Relaxed structures from a DFT study of S on C's site at the Si core of the basal 90° Shockley partial in SiC (P63mc)

They can include metastable forms and reference structures, such as a clean host or a free molecule. Learned potentials proposed many of the starting structures, and made any amorphous part.

The defect in the dipole's cell (C447SSi448), relaxed in r2SCAN:
896
Lattice="19.5527 -20.1928 -1.5565 17.7566 20.1928 1.5522 0 0 12.3107" pbc="T T T"
Si 8.973 -2.387 -0.185
C 8.888 -5.505 -0.063
C 17.579 -17.968 -0.014
Si 19.369 -17.347 -0.011
C 19.455 -15.452 -0.011
Si 15.938 -14.798 -0.012
Si 21.244 -14.831 -0.016
C 15.97 -12.906 -0.012
C 21.288 -12.926 -0.016
Si 14.204 -12.275 -0.013
Si 19.516 -12.286 -0.009
Si 24.864 -12.311 -0.027
C 14.197 -10.402 -0.015
C 19.516 -10.391 -0.015
C 24.874 -10.4 -0.021
Si 12.423 -9.79 -0.015
Si 17.736 -9.762 -0.017
Si 28.449 -9.758 -0.02
Si 23.096 -9.748 -0.032
C 12.407 -7.916 -0.019
C 17.716 -7.869 -0.011
C 23.075 -7.836 -0.014
C 28.448 -7.828 -0.01
Si 8.881 -7.354 -0.035
Si 14.165 -7.281 -0.013
Si 19.483 -7.234 -0.013
Si 24.863 -7.191 -0.011
Si 30.241 -7.204 -0.018
C 14.126 -5.404 -0.009
C 19.433 -5.344 -0.008
C 24.83 -5.28 -0.004
C 30.264 -5.287 -0.021
Si 10.642 -4.887 -0.019
Si 5.408 -4.815 -0.021
Si 15.869 -4.743 -0.008
Si 21.196 -4.692 -0.012
Si 32.084 -4.689 -0.011
Si 26.622 -4.612 0.03
C 10.652 -3.056 -0.009
C 5.491 -2.93 -0.019
C 15.771 -2.853 0
C 21.083 -2.801 -0.012
C 32.165 -2.784 -0.016
Si 13.985 -2.251 0.003
Si 3.79 -2.243 0.01
Si 19.263 -2.189 -0.006
Si 24.643 -2.109 0.011
Si 30.378 -2.106 -0.029
C 13.783 -0.365 0.027
C 19.054 -0.307 -0.003
C 36.011 -0.307 -0.006
C 26.564 -2.68 0.092
C 4.056 -0.352 0.071
Si 5.931 0.239 0.122
Si 11.989 0.23 0.071
Si 27.17 0.54 0.371
Si 9.405 0.203 1.201
C 8.071 -3.03 1.362
Si 25.078 0.538 1.404
C 8.968 2.093 1.413
C 20.231 -17.985 1.532
C 22.125 -15.479 1.521
C 16.804 -15.437 1.526
Si 23.924 -14.86 1.519
Si 18.58 -14.814 1.523
C 13.325 -12.883 1.528
C 18.622 -12.915 1.525
C 23.96 -12.941 1.521
Si 16.852 -12.283 1.524
Si 22.182 -12.305 1.514
C 11.545 -10.411 1.526
C 16.845 -10.397 1.518
C 22.181 -10.401 1.493
C 27.557 -10.407 1.516
Si 9.769 -9.808 1.523
Si 15.071 -9.775 1.522
Si 20.4 -9.76 1.516
Si 25.785 -9.746 1.503
C 9.762 -7.944 1.511
C 15.056 -7.891 1.524
C 20.389 -7.856 1.53
C 25.773 -7.824 1.527
Si 11.526 -7.325 1.525
Si 16.813 -7.249 1.524
Si 22.159 -7.197 1.51
Si 27.561 -7.179 1.532
C 6.256 -5.458 1.516
C 11.507 -5.464 1.529
C 16.768 -5.365 1.53
C 22.115 -5.314 1.528
C 27.561 -5.26 1.546
Si 8.028 -4.879 1.457
Si 13.238 -4.785 1.529
Si 18.52 -4.714 1.527
Si 23.895 -4.665 1.53
Si 29.389 -4.651 1.532
C 2.889 -2.875 1.541
C 13.166 -2.895 1.541
C 18.409 -2.825 1.533
C 23.775 -2.775 1.535
C 29.457 -2.755 1.533
Si 6.372 -2.361 1.525
Si 11.394 -2.31 1.526
Si 16.606 -2.211 1.541
Si 21.937 -2.167 1.532
Si 33.119 -2.174 1.527
C 21.691 -0.287 1.531
C 33.361 -0.282 1.5
Si 19.892 0.333 1.54
Si 35.162 0.333 1.524
Si 29.928 0.396 1.524
C 3.355 2.185 1.548
C 14.381 2.18 1.55
C 19.724 2.224 1.542
Si 5.182 2.791 1.544
Si 10.752 2.757 1.514
Si 16.152 2.824 1.546
Si 21.468 2.868 1.54
Si 31.858 2.893 1.544
C 5.251 4.694 1.534
C 10.69 4.66 1.53
C 16.068 4.714 1.542
C 21.396 4.751 1.545
C 31.921 4.779 1.543
Si 7.06 5.305 1.507
Si 12.471 5.316 1.539
Si 17.838 5.357 1.542
Si 28.426 5.458 1.548
C 7.085 7.228 1.527
C 12.448 7.227 1.54
C 17.799 7.251 1.543
C 23.118 7.283 1.547
C 28.425 7.322 1.543
Si 10.661 7.855 1.537
Si 16.015 7.87 1.543
Si 21.342 7.888 1.544
Si 26.65 7.916 1.548
C 10.668 9.773 1.54
C 16.01 9.764 1.544
C 21.329 9.765 1.542
C 26.641 9.776 1.538
Si 14.234 10.402 1.544
Si 19.559 10.395 1.543
Si 24.865 10.382 1.54
C 24.864 12.249 1.535
C 14.254 12.309 1.547
C 19.572 12.285 1.544
Si 16.042 12.929 1.547
Si 21.347 12.897 1.542
C 16.097 14.822 1.549
C 21.389 14.778 1.543
Si 17.893 15.447 1.549
Si 27.664 -2.088 1.607
C 11.154 -0.421 1.592
C 1.345 -0.322 1.55
C 16.39 -0.327 1.558
Si 3.152 0.295 1.565
Si 14.568 0.288 1.583
C 30.083 2.289 1.558
C 24.91 2.389 1.552
Si 26.662 2.993 1.602
C 26.665 4.848 1.574
Si 23.147 5.405 1.551
C 18.005 17.343 1.555
Si 16.257 17.992 1.552
C 28.157 -0.236 1.737
C 6.745 -0.527 1.757
C 8.277 -0.529 2.471
Si 23.249 -9.646 2.79
Si 8.807 -2.359 2.905
Si 21.23 -14.87 3.046
C 21.275 -12.958 3.045
C 19.488 -10.4 3.045
C 23.088 -7.81 3.049
Si 8.88 -7.341 3.045
C 8.877 -5.481 3.02
Si 10.616 -4.831 3.049
Si 24.684 -2.113 3.044
C 24.409 -0.233 3.001
C 30.82 -0.248 3.015
Si 22.553 0.365 3.049
Si 7.942 2.714 2.969
C 7.957 4.638 3.024
C 17.571 -17.971 3.065
Si 19.361 -17.356 3.07
C 19.444 -15.461 3.065
Si 15.949 -14.785 3.066
C 15.977 -12.898 3.065
Si 14.207 -12.277 3.068
Si 19.503 -12.299 3.06
Si 24.874 -12.322 3.054
C 14.2 -10.403 3.064
C 24.909 -10.405 3.051
Si 12.426 -9.795 3.063
Si 17.705 -9.762 3.057
Si 28.444 -9.756 3.063
C 12.414 -7.926 3.059
C 17.71 -7.868 3.064
C 28.446 -7.827 3.073
Si 14.167 -7.282 3.063
Si 19.47 -7.215 3.052
Si 24.884 -7.171 3.063
Si 30.24 -7.204 3.076
C 14.13 -5.405 3.064
C 19.429 -5.337 3.067
C 24.838 -5.274 3.069
C 30.265 -5.287 3.084
Si 5.409 -4.821 3.065
Si 15.869 -4.741 3.07
Si 21.196 -4.696 3.068
Si 32.091 -4.696 3.074
Si 26.63 -4.609 3.075
C 5.496 -2.944 3.072
C 10.574 -2.937 3.056
C 15.768 -2.849 3.077
C 21.079 -2.809 3.071
C 32.184 -2.802 3.078
C 26.574 -2.681 3.078
Si 3.784 -2.252 3.08
Si 13.976 -2.245 3.085
Si 19.26 -2.192 3.073
Si 30.415 -2.11 3.07
C 3.971 -0.356 3.109
C 13.698 -0.364 3.14
C 19.044 -0.31 3.073
C 36.001 -0.306 3.075
Si 5.765 0.234 3.145
Si 0.503 0.315 3.092
Si 17.244 0.315 3.086
Si 32.564 0.36 3.052
C 6.071 2.123 3.064
C 11.661 2.121 3.086
C 17.069 2.207 3.082
C 22.353 2.25 3.081
C 32.709 2.253 3.076
C 27.526 2.379 3.148
Si 2.49 2.817 3.088
Si 13.452 2.784 3.089
Si 18.824 2.846 3.079
Si 24.07 2.932 3.101
Si 34.483 2.864 3.076
Si 29.277 3 3.093
C 13.378 4.682 3.08
C 18.741 4.732 3.081
C 24.03 4.802 3.101
C 29.3 4.852 3.083
Si 9.762 5.279 3.064
Si 15.158 5.336 3.082
Si 20.5 5.375 3.082
Si 25.782 5.446 3.107
Si 31.07 5.435 3.081
C 9.765 7.207 3.074
C 15.124 7.239 3.082
C 20.463 7.263 3.083
C 25.769 7.311 3.091
Si 7.989 7.861 3.066
Si 13.336 7.861 3.081
Si 18.684 7.879 3.082
Si 23.993 7.904 3.086
Si 29.309 7.918 3.082
C 13.337 9.768 3.083
C 18.673 9.765 3.082
C 23.982 9.769 3.08
Si 11.56 10.418 3.081
Si 16.9 10.399 3.083
Si 22.211 10.39 3.081
C 11.572 12.344 3.085
C 16.92 12.296 3.084
C 22.216 12.269 3.08
Si 18.7 12.916 3.084
Si 23.989 12.867 3.074
Si 13.37 12.951 3.084
C 18.754 14.805 3.086
C 13.414 14.851 3.085
Si 20.539 15.424 3.084
Si 15.224 15.466 3.087
C 15.329 17.363 3.088
Si 18.911 17.975 3.094
Si 11.819 0.221 3.187
Si 27.877 0.567 3.443
Si 8.338 0.212 4.292
C 8.057 -3.009 4.495
Si 29.971 0.541 4.472
C 8.796 2.08 4.502
C 20.227 -17.989 4.607
C 22.117 -15.477 4.603
C 16.804 -15.436 4.606
Si 23.942 -14.895 4.596
Si 18.581 -14.82 4.607
C 23.984 -12.977 4.597
C 13.322 -12.889 4.607
C 18.624 -12.915 4.606
Si 22.183 -12.62 4.602
Si 16.849 -12.283 4.607
C 11.547 -10.41 4.603
C 16.845 -10.399 4.606
S 22.2 -10.404 4.603
C 27.549 -10.405 4.599
Si 9.77 -9.809 4.598
Si 15.07 -9.777 4.605
Si 25.781 -9.752 4.602
Si 20.114 -9.659 4.606
C 9.763 -7.946 4.584
C 15.056 -7.891 4.604
C 20.368 -7.826 4.607
C 25.762 -7.824 4.608
Si 11.524 -7.322 4.589
Si 16.814 -7.25 4.607
Si 22.17 -7.215 4.607
Si 27.554 -7.173 4.613
C 6.257 -5.464 4.597
C 11.505 -5.458 4.582
C 16.767 -5.366 4.609
C 22.125 -5.322 4.609
C 27.537 -5.239 4.626
Si 8.02 -4.869 4.556
Si 13.245 -4.796 4.603
Si 18.518 -4.716 4.61
Si 23.907 -4.657 4.607
Si 29.344 -4.602 4.609
C 2.891 -2.87 4.621
C 13.18 -2.916 4.613
C 18.409 -2.827 4.613
C 23.809 -2.76 4.599
C 29.339 -2.628 4.606
Si 11.413 -2.363 4.626
Si 6.376 -2.302 4.608
Si 16.607 -2.212 4.617
Si 21.949 -2.164 4.603
Si 33.129 -2.176 4.609
C 1.359 -0.323 4.64
C 16.403 -0.328 4.624
C 21.691 -0.287 4.58
C 33.36 -0.285 4.607
Si 14.593 0.289 4.64
Si 19.89 0.333 4.602
Si 35.158 0.332 4.616
Si 25.119 0.391 4.6
C 3.369 2.179 4.633
C 14.397 2.182 4.623
C 19.719 2.224 4.617
C 24.957 2.287 4.633
C 30.14 2.391 4.622
Si 10.682 2.685 4.599
Si 5.204 2.768 4.623
Si 16.16 2.827 4.621
Si 21.461 2.868 4.617
Si 31.891 2.935 4.617
C 10.656 4.62 4.61
C 5.263 4.674 4.609
C 16.072 4.715 4.62
C 21.393 4.753 4.621
C 26.662 4.834 4.649
C 31.94 4.808 4.619
Si 7.072 5.289 4.585
Si 12.454 5.297 4.616
Si 17.84 5.358 4.62
Si 23.14 5.418 4.627
Si 28.426 5.448 4.631
C 7.091 7.218 4.601
C 12.439 7.216 4.618
C 17.801 7.252 4.621
C 23.114 7.291 4.624
C 28.425 7.316 4.623
Si 10.658 7.855 4.614
Si 16.016 7.871 4.62
Si 21.339 7.891 4.622
Si 26.651 7.914 4.626
C 10.664 9.774 4.618
C 16.01 9.765 4.621
C 21.327 9.767 4.62
C 26.642 9.774 4.616
Si 14.233 10.405 4.621
Si 19.558 10.396 4.621
Si 24.867 10.384 4.617
C 14.253 12.311 4.623
C 19.571 12.285 4.622
C 24.866 12.254 4.612
Si 16.042 12.929 4.623
Si 21.346 12.896 4.62
C 16.097 14.823 4.625
C 21.389 14.776 4.621
Si 17.892 15.448 4.626
C 18.004 17.345 4.632
Si 16.254 17.992 4.629
Si 27.383 -2.058 4.674
C 6.593 -0.406 4.687
Si 3.179 0.29 4.667
Si 26.669 2.974 4.676
C 11.023 -0.534 4.836
C 26.894 -0.229 4.799
C 9.481 -0.555 5.513
Si 8.973 -2.387 5.97
C 17.575 -17.972 6.142
Si 19.364 -17.357 6.146
C 19.447 -15.462 6.146
Si 15.938 -14.798 6.145
C 15.97 -12.906 6.146
Si 14.204 -12.275 6.144
Si 24.872 -12.32 6.14
C 14.198 -10.401 6.145
Si 12.423 -9.79 6.143
Si 28.444 -9.757 6.14
C 12.408 -7.916 6.137
C 17.711 -7.867 6.149
C 28.446 -7.828 6.147
Si 8.881 -7.354 6.12
Si 14.165 -7.281 6.144
Si 30.24 -7.204 6.139
C 8.888 -5.505 6.092
C 14.127 -5.404 6.147
C 30.263 -5.287 6.135
Si 10.642 -4.887 6.136
Si 5.408 -4.815 6.134
Si 15.869 -4.743 6.15
Si 21.198 -4.694 6.149
Si 32.084 -4.689 6.144
C 10.652 -3.056 6.146
C 5.49 -2.93 6.136
C 21.085 -2.804 6.144
C 32.164 -2.784 6.139
Si 30.378 -2.106 6.127
C 24.232 -0.257 6.104
C 36.009 -0.309 6.149
C 30.643 -0.215 6.079
Si 22.489 0.356 6.129
Si 32.497 0.37 6.124
C 11.688 2.121 6.142
Si 7.954 2.72 6.091
C 7.961 4.643 6.125
Si 9.762 5.283 6.144
Si 7.981 7.866 6.147
Si 21.233 -14.87 6.162
C 21.276 -12.958 6.161
Si 19.504 -12.299 6.15
C 19.488 -10.399 6.166
C 24.907 -10.404 6.152
Si 17.706 -9.76 6.154
C 23.088 -7.81 6.166
Si 19.471 -7.214 6.163
Si 24.883 -7.17 6.153
C 19.431 -5.336 6.151
C 24.835 -5.27 6.153
Si 26.627 -4.606 6.187
C 15.771 -2.853 6.156
C 26.566 -2.677 6.247
Si 13.986 -2.251 6.158
Si 3.79 -2.243 6.166
Si 19.263 -2.19 6.15
Si 24.643 -2.109 6.167
C 4.055 -0.352 6.226
C 13.783 -0.365 6.183
C 19.054 -0.308 6.153
Si 11.989 0.23 6.226
Si 0.498 0.314 6.167
Si 17.239 0.315 6.166
C 6.099 2.135 6.183
C 17.067 2.206 6.163
C 22.345 2.249 6.152
C 32.698 2.256 6.155
C 27.514 2.356 6.227
Si 2.48 2.808 6.166
Si 13.464 2.795 6.153
Si 18.824 2.844 6.159
Si 24.065 2.936 6.155
Si 29.268 2.947 6.176
Si 34.481 2.863 6.158
C 13.383 4.689 6.155
C 18.741 4.73 6.16
C 24.027 4.804 6.159
C 29.293 4.82 6.169
Si 15.16 5.34 6.157
Si 20.5 5.374 6.161
Si 25.782 5.443 6.181
Si 31.064 5.425 6.16
C 9.763 7.212 6.152
C 15.126 7.241 6.158
C 20.463 7.262 6.161
C 25.769 7.31 6.167
Si 13.337 7.86 6.156
Si 18.684 7.878 6.16
Si 23.993 7.903 6.163
Si 29.309 7.92 6.16
C 13.337 9.766 6.158
C 18.673 9.765 6.16
C 23.983 9.769 6.157
Si 11.559 10.415 6.158
Si 16.9 10.398 6.16
Si 22.211 10.389 6.158
C 11.577 12.333 6.163
C 16.92 12.297 6.162
C 22.217 12.268 6.158
Si 13.372 12.949 6.164
Si 18.7 12.917 6.161
Si 23.99 12.864 6.153
C 13.419 14.847 6.167
C 18.754 14.806 6.164
Si 20.539 15.427 6.163
Si 15.226 15.464 6.166
C 15.335 17.361 6.169
Si 18.913 17.975 6.174
Si 5.931 0.237 6.278
Si 23.246 -9.646 6.415
Si 27.17 0.54 6.527
Si 9.405 0.203 7.357
C 8.071 -3.03 7.517
Si 8.028 -4.878 7.612
Si 25.079 0.538 7.56
C 8.967 2.093 7.569
C 20.231 -17.986 7.689
C 22.125 -15.479 7.691
C 16.804 -15.437 7.683
Si 23.924 -14.86 7.679
Si 18.581 -14.814 7.686
C 13.325 -12.883 7.684
C 18.622 -12.915 7.684
C 23.96 -12.941 7.676
Si 16.852 -12.283 7.684
Si 22.182 -12.305 7.692
C 11.545 -10.411 7.682
C 16.845 -10.397 7.691
C 22.181 -10.4 7.715
C 27.557 -10.407 7.684
Si 9.769 -9.808 7.679
Si 15.071 -9.775 7.687
Si 20.4 -9.76 7.695
Si 25.786 -9.746 7.701
C 9.762 -7.944 7.667
C 15.056 -7.891 7.682
C 20.389 -7.856 7.684
C 25.772 -7.824 7.688
Si 11.525 -7.325 7.681
Si 16.813 -7.249 7.689
Si 22.159 -7.197 7.705
Si 27.561 -7.179 7.693
C 6.256 -5.458 7.671
C 11.507 -5.464 7.684
C 16.768 -5.365 7.688
C 22.115 -5.315 7.69
C 27.561 -5.26 7.703
Si 13.238 -4.785 7.685
Si 18.52 -4.714 7.692
Si 23.895 -4.665 7.692
Si 29.389 -4.651 7.689
C 2.889 -2.875 7.697
C 13.166 -2.895 7.697
C 18.409 -2.825 7.69
C 23.775 -2.775 7.691
C 29.457 -2.756 7.689
Si 6.372 -2.361 7.681
Si 11.394 -2.31 7.681
Si 16.606 -2.211 7.697
Si 21.937 -2.167 7.689
Si 33.118 -2.175 7.682
C 11.154 -0.421 7.747
C 1.344 -0.323 7.707
C 16.39 -0.327 7.714
C 21.691 -0.287 7.686
C 33.36 -0.283 7.656
Si 3.151 0.294 7.722
Si 14.568 0.288 7.738
Si 19.892 0.333 7.696
Si 35.16 0.331 7.68
Si 29.927 0.396 7.679
C 3.354 2.185 7.707
C 14.381 2.18 7.705
C 19.724 2.224 7.697
C 30.083 2.289 7.714
C 24.91 2.389 7.707
Si 5.184 2.783 7.704
Si 10.752 2.757 7.67
Si 16.152 2.824 7.701
Si 21.468 2.868 7.695
Si 31.858 2.893 7.7
C 5.255 4.684 7.696
C 10.689 4.66 7.685
C 16.068 4.714 7.697
C 21.396 4.751 7.7
C 26.665 4.848 7.729
C 31.921 4.78 7.698
Si 7.064 5.302 7.665
Si 12.471 5.317 7.694
Si 17.838 5.357 7.698
Si 23.147 5.405 7.706
Si 28.426 5.458 7.703
C 7.088 7.226 7.685
C 12.447 7.227 7.696
C 17.799 7.251 7.698
C 23.118 7.283 7.702
C 28.425 7.323 7.698
Si 10.66 7.855 7.693
Si 16.015 7.87 7.698
Si 21.342 7.888 7.7
Si 26.65 7.916 7.703
C 10.664 9.773 7.697
C 16.009 9.764 7.699
C 21.329 9.765 7.698
C 26.642 9.776 7.694
Si 14.233 10.402 7.699
Si 19.559 10.395 7.699
Si 24.866 10.382 7.695
C 24.865 12.249 7.69
C 14.254 12.308 7.702
C 19.572 12.285 7.7
Si 16.042 12.929 7.702
Si 21.347 12.897 7.697
C 16.097 14.822 7.704
C 21.389 14.778 7.698
Si 17.893 15.447 7.705
C 18.005 17.342 7.71
Si 16.256 17.991 7.707
Si 27.664 -2.088 7.764
Si 26.662 2.993 7.758
C 6.744 -0.526 7.914
C 28.157 -0.236 7.893
C 8.276 -0.529 8.626
Si 8.807 -2.359 9.06
Si 7.942 2.714 9.127
C 17.574 -17.967 9.221
Si 19.366 -17.346 9.226
C 19.453 -15.451 9.223
Si 15.949 -14.784 9.223
Si 21.241 -14.83 9.225
C 15.976 -12.898 9.223
C 21.286 -12.925 9.223
Si 14.206 -12.277 9.225
Si 19.515 -12.286 9.219
Si 24.865 -12.313 9.221
C 14.199 -10.404 9.224
C 19.515 -10.392 9.226
C 24.875 -10.4 9.224
Si 12.426 -9.795 9.221
Si 17.735 -9.764 9.228
Si 28.448 -9.758 9.224
Si 23.097 -9.749 9.241
C 12.414 -7.926 9.215
C 17.715 -7.87 9.223
C 23.076 -7.837 9.228
C 28.448 -7.828 9.231
Si 8.88 -7.341 9.201
Si 14.167 -7.282 9.22
Si 19.482 -7.235 9.228
Si 24.863 -7.192 9.226
Si 30.241 -7.204 9.232
C 8.877 -5.481 9.175
C 14.129 -5.405 9.22
C 19.432 -5.346 9.227
C 24.833 -5.283 9.226
C 30.265 -5.287 9.24
Si 5.409 -4.821 9.22
Si 10.615 -4.831 9.204
Si 15.868 -4.741 9.227
Si 21.194 -4.694 9.229
Si 32.091 -4.696 9.23
Si 26.625 -4.615 9.232
C 5.496 -2.944 9.228
C 10.574 -2.937 9.211
C 15.767 -2.849 9.233
C 21.077 -2.806 9.226
C 32.184 -2.802 9.234
C 26.573 -2.684 9.234
Si 3.784 -2.252 9.236
Si 13.976 -2.245 9.241
Si 19.26 -2.191 9.23
Si 24.684 -2.113 9.201
Si 30.415 -2.11 9.226
C 19.044 -0.309 9.228
C 36.001 -0.306 9.23
C 24.409 -0.233 9.156
C 30.82 -0.248 9.17
Si 0.503 0.315 9.249
Si 17.244 0.316 9.241
Si 22.553 0.365 9.204
Si 32.564 0.36 9.207
C 6.071 2.124 9.225
C 11.661 2.121 9.241
C 17.069 2.207 9.237
C 22.353 2.25 9.236
C 32.709 2.253 9.232
Si 13.452 2.784 9.245
Si 18.824 2.846 9.234
Si 34.483 2.864 9.232
Si 29.277 3 9.248
C 7.957 4.638 9.182
C 13.378 4.682 9.236
C 18.741 4.732 9.236
C 29.3 4.852 9.238
Si 9.762 5.279 9.22
Si 15.158 5.336 9.237
Si 20.5 5.375 9.238
Si 31.07 5.435 9.237
C 9.765 7.208 9.231
C 15.124 7.239 9.237
C 20.463 7.263 9.238
C 25.769 7.311 9.246
Si 7.989 7.862 9.228
Si 13.336 7.861 9.237
Si 18.684 7.879 9.237
Si 23.993 7.904 9.241
Si 29.309 7.919 9.238
C 13.337 9.768 9.238
C 18.673 9.765 9.237
C 23.982 9.77 9.235
Si 11.56 10.418 9.237
Si 16.9 10.399 9.238
Si 22.211 10.39 9.236
C 11.572 12.344 9.241
C 16.92 12.296 9.24
C 22.216 12.269 9.235
Si 18.7 12.916 9.239
Si 23.989 12.867 9.229
Si 13.37 12.951 9.24
C 18.754 14.805 9.242
C 13.413 14.851 9.241
Si 20.539 15.424 9.24
Si 15.224 15.465 9.243
C 15.329 17.363 9.244
C 3.972 -0.355 9.265
C 13.697 -0.364 9.295
Si 5.765 0.235 9.302
Si 11.819 0.221 9.342
C 27.526 2.378 9.304
Si 2.49 2.817 9.252
Si 24.07 2.932 9.257
C 24.03 4.802 9.256
Si 25.782 5.446 9.262
Si 18.911 17.974 9.25
Si 27.877 0.566 9.599
Si 8.338 0.212 10.448
Si 29.971 0.541 10.628
C 9.763 -7.946 10.739
Si 11.524 -7.322 10.745
C 11.505 -5.458 10.737
Si 8.019 -4.87 10.711
C 8.057 -3.009 10.651
C 21.692 -0.287 10.735
C 8.796 2.08 10.658
Si 7.068 5.293 10.743
C 20.23 -17.984 10.762
C 22.12 -15.473 10.758
C 16.805 -15.435 10.761
Si 23.92 -14.853 10.752
Si 18.584 -14.811 10.762
C 13.321 -12.89 10.762
C 18.626 -12.911 10.761
C 23.956 -12.942 10.752
Si 16.856 -12.281 10.762
Si 22.185 -12.299 10.757
C 11.544 -10.411 10.758
C 16.853 -10.397 10.762
C 22.19 -10.393 10.76
C 27.551 -10.407 10.755
Si 9.769 -9.809 10.754
Si 15.077 -9.776 10.76
Si 20.405 -9.755 10.761
Si 25.775 -9.761 10.758
C 15.058 -7.89 10.76
C 20.392 -7.853 10.762
C 25.764 -7.831 10.763
Si 16.817 -7.252 10.762
Si 22.166 -7.209 10.763
Si 27.549 -7.176 10.768
C 6.257 -5.464 10.752
C 16.767 -5.367 10.764
C 22.123 -5.312 10.764
C 27.536 -5.241 10.781
Si 13.244 -4.796 10.759
Si 18.52 -4.72 10.765
Si 23.904 -4.66 10.762
Si 29.342 -4.603 10.765
C 2.891 -2.87 10.776
C 13.179 -2.916 10.768
C 18.408 -2.828 10.768
C 23.809 -2.76 10.754
C 29.338 -2.629 10.761
Si 11.413 -2.363 10.781
Si 6.376 -2.302 10.764
Si 16.608 -2.212 10.772
Si 21.949 -2.164 10.758
Si 33.129 -2.175 10.764
Si 27.382 -2.06 10.829
C 6.593 -0.407 10.843
C 1.359 -0.322 10.796
C 16.404 -0.327 10.779
C 33.361 -0.283 10.762
Si 3.179 0.291 10.824
Si 14.593 0.289 10.796
Si 19.89 0.334 10.757
Si 35.16 0.334 10.772
Si 25.119 0.391 10.755
C 3.369 2.18 10.791
C 14.397 2.182 10.778
C 19.719 2.224 10.772
C 24.957 2.287 10.788
C 30.14 2.391 10.777
Si 10.683 2.685 10.754
Si 5.202 2.776 10.783
Si 16.16 2.827 10.776
Si 21.461 2.868 10.773
Si 31.891 2.935 10.773
Si 26.669 2.975 10.831
C 10.657 4.62 10.765
C 5.258 4.684 10.771
C 16.072 4.715 10.775
C 21.393 4.753 10.776
C 26.662 4.834 10.804
C 31.94 4.808 10.774
Si 12.454 5.296 10.771
Si 17.84 5.358 10.775
Si 23.14 5.418 10.782
Si 28.426 5.447 10.787
C 7.088 7.221 10.759
C 12.44 7.216 10.773
C 17.801 7.252 10.776
C 23.114 7.291 10.779
C 28.425 7.316 10.779
Si 10.659 7.855 10.77
Si 16.016 7.871 10.775
Si 21.339 7.891 10.777
Si 26.65 7.914 10.782
C 10.668 9.773 10.775
C 16.01 9.765 10.776
C 21.327 9.767 10.775
C 26.641 9.774 10.771
Si 14.234 10.405 10.776
Si 19.557 10.396 10.776
Si 24.867 10.384 10.772
C 14.254 12.311 10.778
C 19.571 12.285 10.777
C 24.866 12.254 10.767
Si 16.042 12.929 10.778
Si 21.346 12.896 10.775
C 16.097 14.823 10.781
C 21.389 14.776 10.777
Si 17.892 15.448 10.782
C 18.004 17.345 10.788
Si 16.254 17.992 10.785
C 11.023 -0.534 10.991
C 26.893 -0.23 10.954
C 9.481 -0.556 11.668
C 30.643 -0.215 12.234
Si 7.954 2.721 12.246
C 24.232 -0.257 12.259
Si 0.499 0.318 12.323
Si 17.239 0.315 12.321
Si 22.489 0.356 12.285
Si 32.498 0.371 12.28
C 6.1 2.137 12.339
C 11.688 2.121 12.297
C 17.067 2.207 12.318
C 22.345 2.249 12.307
C 32.699 2.256 12.311
Si 2.483 2.822 12.322
Si 13.464 2.795 12.308
Si 18.824 2.844 12.314
Si 24.065 2.936 12.31
Si 29.268 2.947 12.331
Si 34.483 2.866 12.313
C 7.961 4.644 12.28
C 13.383 4.689 12.311
C 18.741 4.731 12.315
C 24.027 4.804 12.314
C 29.293 4.82 12.324
Si 9.762 5.283 12.299
Si 15.161 5.34 12.312
Si 20.5 5.374 12.316
Si 25.782 5.443 12.336
Si 31.063 5.424 12.315
C 9.764 7.211 12.307
C 15.127 7.24 12.313
C 20.464 7.262 12.316
C 25.769 7.31 12.323
Si 7.983 7.865 12.302
Si 13.338 7.86 12.311
Si 18.684 7.878 12.315
Si 23.993 7.903 12.318
Si 29.308 7.92 12.315
C 13.34 9.765 12.313
C 18.673 9.765 12.315
C 23.982 9.769 12.312
Si 11.563 10.415 12.314
Si 16.9 10.398 12.316
Si 22.21 10.389 12.314
C 11.579 12.333 12.318
C 16.92 12.297 12.317
C 22.217 12.268 12.313
Si 13.373 12.949 12.319
Si 18.7 12.917 12.317
Si 23.99 12.864 12.308
C 13.42 14.848 12.323
C 18.754 14.806 12.319
Si 20.539 15.427 12.318
Si 15.227 15.465 12.321
C 15.335 17.362 12.324
Si 18.913 17.976 12.33
C 27.514 2.355 12.383
